Relaxed structures from a DFT study of a 4-layer stack of WSe2 in AbA CaC AcA CaC stacking; sites lettered from the bottom, anions in capitals

They can include metastable forms, forms that only their symmetry keeps from distorting, and reference structures, such as a clean host or a free molecule. Many lattices were held, and may come from another functional.

A free-standing sheet (8 Se and 4 W atoms), relaxed in r2SCAN+rVV10:
12
Lattice="2.8606 -1.6516 0 2.8606 1.6516 0 0 0 37" pbc="T T F"
Se 0 0 6.932
W 1.907 0 8.599
Se 0 0 10.266
Se 3.814 0 13.54
W 0 0 15.207
Se 3.814 0 16.875
Se 0 0 20.131
W 3.814 0 21.799
Se 0 0 23.467
Se 3.814 0 26.727
W 0 0 28.395
Se 3.814 0 30.062

A free-standing sheet (8 Se and 4 W atoms), relaxed in rev-vdW-DF2:
12
Lattice="2.857 -1.6495 0 2.857 1.6495 0 0 0 38" pbc="T T F"
Se 0 0 7.477
W 1.905 0 9.164
Se 0 0 10.851
Se 3.809 0 14.036
W 0 0 15.725
Se 3.809 0 17.413
Se 0 0 20.59
W 3.809 0 22.279
Se 0 0 23.968
Se 3.809 0 27.144
W 0 0 28.833
Se 3.809 0 30.519

A free-standing sheet (8 Se and 4 W atoms), relaxed in optB86b-vdW:
12
Lattice="2.855 -1.6483 0 2.855 1.6483 0 0 0 38" pbc="T T F"
Se 0 0 7.454
W 1.903 0 9.141
Se 0 0 10.829
Se 3.807 0 14.029
W 0 0 15.718
Se 3.807 0 17.407
Se 0 0 20.597
W 3.807 0 22.287
Se 0 0 23.976
Se 3.807 0 27.165
W 0 0 28.855
Se 3.807 0 30.542

A free-standing sheet (8 Se and 4 W atoms), relaxed in LDA:
12
Lattice="2.8167 -1.6262 0 2.8167 1.6262 0 0 0 37" pbc="T T F"
Se 0 0 7.193
W 1.878 0 8.864
Se 0 0 10.536
Se 3.756 0 13.621
W 0 0 15.294
Se 3.756 0 16.967
Se 0 0 20.041
W 3.756 0 21.714
Se 0 0 23.388
Se 3.756 0 26.455
W 0 0 28.129
Se 3.756 0 29.799
